Relaxed surfaces of Eu3GaO (I4/mcm)

Miller indices refer to the conventional cell with roughly a = 6.9 Å, c = 10.1 Å. A slab's termination, or an adsorbate's site, needn't be the most stable one. Unless it was free, the lattice is the bulk crystal's, which may come from another functional.

A (100) slab with N added as an adsorbate (24 Eu, 8 Ga, 1 N and 8 O atoms, net moment 0.2 μB), relaxed in RPBE with the first 30 atoms held:
41
Lattice="7.0359 0 0 0 10.3582 0 0 0 28.7914" pbc="T T F"
Eu 4.634 0 6.57
Eu 2.334 5.179 6.564
Eu 7.032 2.543 7.823
Eu 7.032 7.815 7.823
O 6.664 0 7.869
O 0.346 5.179 7.877
Ga 3.507 2.59 8.116
Ga 3.507 7.768 8.116
Eu 1.955 0 9.234
Eu 5.094 5.179 9.169
Eu 5.496 0 9.996
Eu 1.545 5.179 9.981
Ga 0.011 2.586 11.316
Ga 0.011 7.772 11.316
O 3.418 0 11.414
Eu 3.528 2.609 11.42
O 3.627 5.179 11.405
Eu 3.528 7.749 11.42
Eu 5.709 5.179 12.727
Eu 1.333 0 12.752
Eu 2.185 5.179 13.538
Eu 4.845 0 13.565
O 6.928 0 14.886
Eu 7.027 2.569 14.872
O 0.101 5.179 14.877
Eu 7.027 7.789 14.872
Ga 3.508 2.594 14.975
Ga 3.508 7.765 14.975
Eu 1.974 0 16.311
Eu 5.059 5.179 16.296
Eu 1.547 5.128 16.908
Eu 5.384 10.208 17.243
Ga 0.081 2.497 18.074
Ga 0.15 7.858 18.129
O 3.237 0.263 18.41
Eu 3.695 2.722 18.519
O 4.283 5.119 18.55
N 1.143 6.345 18.895
Eu 3.331 7.206 18.919
Eu 1.37 0.212 19.765
Eu 6.435 5.124 19.791

A (100) slab with N added as an adsorbate (24 Eu, 8 Ga, 1 N and 8 O atoms, net moment 0.6 μB), relaxed in RPBE with the first 30 atoms held:
41
Lattice="7.0359 0 0 0 10.3582 0 0 0 28.7914" pbc="T T F"
Eu 4.634 0 6.57
Eu 2.334 5.179 6.564
Eu 7.032 2.543 7.823
Eu 7.032 7.815 7.823
O 6.664 0 7.869
O 0.346 5.179 7.877
Ga 3.507 2.59 8.116
Ga 3.507 7.768 8.116
Eu 1.955 0 9.234
Eu 5.094 5.179 9.169
Eu 5.496 0 9.996
Eu 1.545 5.179 9.981
Ga 0.011 2.586 11.316
Ga 0.011 7.772 11.316
O 3.418 0 11.414
Eu 3.528 2.609 11.42
O 3.627 5.179 11.405
Eu 3.528 7.749 11.42
Eu 5.709 5.179 12.727
Eu 1.333 0 12.752
Eu 2.185 5.179 13.538
Eu 4.845 0 13.565
O 6.928 0 14.886
Eu 7.027 2.569 14.872
O 0.101 5.179 14.877
Eu 7.027 7.789 14.872
Ga 3.508 2.594 14.975
Ga 3.508 7.765 14.975
Eu 1.974 0 16.311
Eu 5.059 5.179 16.296
Eu 1.462 4.965 17.076
Eu 5.481 10.103 17.138
N 6.389 3.79 17.698
Ga 0.111 7.704 18.215
Ga 0.389 2.237 18.293
Eu 3.946 2.628 18.276
O 3.324 10.202 18.349
O 3.772 5.159 18.385
Eu 3.42 7.551 18.398
Eu 5.926 5.067 19.619
Eu 1.516 10.236 19.814

A (100) slab (24 Eu, 8 Ga and 8 O atoms), relaxed in RPBE with the first 30 atoms held:
40
Lattice="7.0359 0 0 0 10.3582 0 0 0 28.7914" pbc="T T F"
Eu 4.634 0 6.57
Eu 2.334 5.179 6.564
Eu 7.032 2.543 7.823
Eu 7.032 7.815 7.823
O 6.664 0 7.869
O 0.346 5.179 7.877
Ga 3.507 2.59 8.116
Ga 3.507 7.768 8.116
Eu 1.955 0 9.234
Eu 5.094 5.179 9.169
Eu 5.496 0 9.996
Eu 1.545 5.179 9.981
Ga 0.011 2.586 11.316
Ga 0.011 7.772 11.316
O 3.418 0 11.414
Eu 3.528 2.609 11.42
O 3.627 5.179 11.405
Eu 3.528 7.749 11.42
Eu 5.709 5.179 12.727
Eu 1.333 0 12.752
Eu 2.185 5.179 13.538
Eu 4.845 0 13.565
O 6.928 0 14.886
Eu 7.027 2.569 14.872
O 0.101 5.179 14.877
Eu 7.027 7.789 14.872
Ga 3.508 2.594 14.975
Ga 3.508 7.765 14.975
Eu 1.974 0 16.311
Eu 5.059 5.179 16.296
Eu 1.561 5.172 17.051
Eu 5.456 10.352 17.13
Ga 0.015 2.582 18.177
Ga 0.017 7.761 18.175
O 3.894 5.169 18.427
O 3.175 10.353 18.413
Eu 3.525 2.639 18.474
Eu 3.52 7.706 18.475
Eu 5.928 5.174 19.723
Eu 1.192 10.35 19.729

A (001) slab (24 Eu, 8 Ga and 8 O atoms), relaxed in r2SCAN with the first 20 atoms held:
40
Lattice="6.9127 0 0 0 6.9127 0 0 0 33.2158" pbc="T T F"
O 0 0 12.8
Eu 2.091 1.373 12.8
Eu 5.54 2.091 12.8
O 3.456 3.456 12.8
Eu 1.373 4.822 12.8
Eu 4.822 5.54 12.8
Eu 0 0 15.345
Ga 3.456 0 15.335
Ga 0 3.456 15.335
Eu 3.456 3.456 15.325
O 0 0 17.87
Eu 4.829 1.366 17.87
Eu 1.366 2.083 17.87
O 3.456 3.456 17.87
Eu 5.547 4.829 17.87
Eu 2.083 5.547 17.87
Eu 0 0 20.396
Ga 3.456 0 20.406
Ga 0 3.456 20.406
Eu 3.456 3.456 20.416
Eu 4.917 1.462 7.698
Eu 1.462 1.996 7.698
Eu 5.451 4.917 7.698
Eu 1.996 5.451 7.698
O 0 0 7.862
O 3.456 3.456 7.867
Ga 3.456 0 10.165
Ga 0 3.456 10.165
Eu 0 0 10.264
Eu 3.456 3.456 10.293
O 0 0 22.943
Eu 1.812 1.647 22.86
Eu 5.266 1.812 22.86
Eu 1.647 5.1 22.86
Eu 5.1 5.266 22.86
O 3.456 3.456 22.979
Ga 3.456 0 24.974
Ga 0 3.456 24.974
Eu 0 0 25.491
Eu 3.456 3.456 25.48

A (100) slab (24 Eu, 8 Ga and 8 O atoms), relaxed in r2SCAN:
40
Lattice="6.9127 0 0 0 10.1405 0 0 0 28.575" pbc="T T F"
Eu 5.791 0 7.836
Eu 1.113 5.07 7.819
O 3.784 0 9.125
Eu 3.447 2.556 9.073
O 3.13 5.07 9.113
Eu 3.447 7.585 9.073
Ga 0.006 2.54 9.36
Ga 0.006 7.6 9.36
Eu 1.561 0 10.41
Eu 5.344 5.07 10.421
Eu 4.987 0 11.19
Eu 1.924 5.07 11.178
Ga 3.46 2.537 12.497
Ga 3.46 7.604 12.497
O 0.115 0 12.574
Eu 0.004 2.522 12.588
O 6.803 5.07 12.578
Eu 0.004 7.619 12.588
Eu 2.148 0 13.9
Eu 4.762 5.07 13.907
Eu 5.609 0 14.669
Eu 1.311 5.07 14.675
O 3.568 0 15.997
Eu 3.454 2.548 15.988
O 3.344 5.07 16.001
Eu 3.454 7.593 15.988
Ga 6.912 2.534 16.077
Ga 6.912 7.607 16.077
Eu 1.534 0 17.397
Eu 5.384 5.07 17.385
Eu 5.027 0 18.156
Eu 1.897 5.07 18.164
Ga 3.452 2.53 19.215
Ga 3.452 7.61 19.215
O 0.327 0 19.462
Eu 0.012 2.516 19.504
O 6.586 5.07 19.451
Eu 0.012 7.624 19.504
Eu 4.578 5.07 20.739
Eu 2.344 0 20.757

A (110) slab (36 Eu, 12 Ga and 12 O atoms), relaxed in r2SCAN with the first 20 atoms held:
60
Lattice="9.776 0 0 0 10.1405 0 0 0 28.1924" pbc="T T F"
Eu 5.395 0 12.618
Eu 9.269 0 12.628
Ga 2.444 2.535 12.623
Ga 7.332 2.535 12.623
Eu 0.507 5.07 12.618
Eu 4.381 5.07 12.628
Ga 2.444 7.605 12.623
Ga 7.332 7.605 12.623
Eu 2.439 0 14.56
Eu 7.327 5.07 14.56
O 0 0 15.067
O 4.888 0 15.067
Eu 0 2.525 15.067
Eu 4.888 2.545 15.067
O 0 5.07 15.067
O 4.888 5.07 15.067
Eu 0 7.615 15.067
Eu 4.888 7.595 15.067
Eu 7.337 0 15.574
Eu 2.449 5.07 15.574
Eu 0.219 0 7.68
Eu 4.674 0 7.705
Eu 5.107 5.07 7.68
Eu 9.562 5.07 7.705
Ga 2.453 2.456 8.219
Ga 7.341 2.614 8.219
Ga 7.341 7.527 8.219
Ga 2.453 7.684 8.219
Eu 7.338 0 9.819
Eu 2.45 5.07 9.819
O 9.771 0 10.132
O 4.883 5.07 10.132
O 4.895 0 10.153
O 0.007 5.07 10.153
Eu 0.007 2.549 10.265
Eu 4.895 2.521 10.265
Eu 0.007 7.592 10.265
Eu 4.895 7.619 10.265
Eu 2.448 0 10.513
Eu 7.336 5.07 10.513
Eu 0.493 0 17.506
Eu 4.39 0 17.506
Eu 5.381 5.07 17.506
Eu 9.278 5.07 17.506
Ga 7.314 2.499 17.594
Ga 2.426 2.571 17.594
Ga 2.426 7.57 17.594
Ga 7.314 7.641 17.594
Eu 7.324 0 19.674
Eu 2.436 5.07 19.674
O 0.059 0 19.861
O 4.827 0 19.866
Eu 4.859 2.513 19.851
Eu 9.747 2.557 19.851
O 4.947 5.07 19.861
O 9.715 5.07 19.866
Eu 4.859 7.627 19.851
Eu 9.747 7.583 19.851
Eu 2.433 0 20.515
Eu 7.321 5.07 20.515

A (310) slab (60 Eu, 20 Ga and 20 O atoms), relaxed in r2SCAN:
100
Lattice="10.1405 0 0 0 21.8598 0 0 0 27.6728" pbc="T T F"
Eu 0 21.256 7.981
Eu 2.73 1.785 8.344
Eu 7.411 1.785 8.344
O 0 1.735 8.441
Eu 0 7.872 8.478
O 5.07 2.122 8.596
Eu 5.07 19.234 8.755
Eu 0 4.169 8.933
Eu 5.07 4.214 9.624
Ga 2.53 20.757 9.828
Ga 7.611 20.757 9.828
Ga 2.231 9.606 9.902
Ga 7.909 9.606 9.902
Eu 0 15.182 10.175
O 0 6.414 10.365
Eu 0 11.729 10.429
Eu 5.07 0.667 10.469
Eu 2.529 6.454 10.51
Eu 7.612 6.454 10.51
Eu 5.07 12.419 10.493
O 5.07 6.484 10.555
O 5.07 17.767 10.649
Eu 0 1.343 10.828
Eu 5.07 8.888 10.802
Eu 2.578 17.542 10.767
Eu 7.562 17.542 10.767
O 0 17.324 10.955
Eu 0 19.731 11.358
Ga 2.554 3.216 11.463
Ga 7.587 3.216 11.463
Ga 2.485 14.158 11.841
Ga 7.655 14.158 11.841
Eu 0 8.538 11.963
Eu 5.07 19.522 12.288
Eu 0 4.94 12.369
O 5.07 10.986 12.432
Eu 5.07 15.976 12.437
Eu 2.539 10.94 12.685
Eu 7.601 10.94 12.685
O 0 10.947 12.764
O 5.07 0.057 12.908
Eu 5.07 5.901 12.851
O 0 21.796 12.86
Eu 2.512 21.847 12.891
Eu 7.629 21.847 12.891
Eu 5.07 2.457 13.339
Eu 0 16.791 13.296
Eu 0 13.275 13.642
Ga 2.531 7.632 13.708
Ga 7.609 7.632 13.708
Eu 5.07 12.957 14.04
Ga 2.538 18.602 13.972
Ga 7.602 18.602 13.972
Eu 0 1.917 14.338
Eu 5.07 9.441 14.383
O 0 4.317 14.771
Eu 2.559 4.387 14.788
O 5.07 4.437 14.818
Eu 7.582 4.387 14.788
Eu 0 20.333 14.828
O 5.07 15.286 14.916
Eu 2.531 15.293 14.995
Eu 7.609 15.293 14.995
Eu 0 10.256 15.242
O 0 15.247 15.248
Eu 5.07 21.295 15.31
Eu 0 6.711 15.393
Eu 5.07 17.696 15.716
Ga 2.585 12.075 15.839
Ga 7.556 12.075 15.839
Ga 2.516 1.158 16.215
Ga 7.625 1.158 16.215
Eu 5.07 6.502 16.322
O 5.07 8.909 16.724
Eu 5.07 3.03 16.851
Eu 2.492 8.692 16.914
Eu 7.649 8.692 16.914
Eu 0 17.346 16.876
O 0 8.465 17.031
O 0 19.75 17.124
Eu 0 3.706 17.21
Eu 0 13.815 17.188
Eu 2.541 19.78 17.169
Eu 7.599 19.78 17.169
Eu 5.07 14.505 17.252
O 5.07 19.82 17.313
Eu 5.07 11.051 17.505
Ga 2.839 16.628 17.777
Ga 7.302 16.628 17.777
Ga 2.54 5.476 17.851
Ga 7.6 5.476 17.851
Eu 0 0.16 18.055
Eu 5.07 0.205 18.746
Eu 0 6.998 18.926
O 0 2.251 19.083
O 5.07 2.638 19.238
Eu 5.07 18.362 19.201
Eu 2.34 2.589 19.335
Eu 7.8 2.589 19.335
Eu 5.07 4.976 19.699
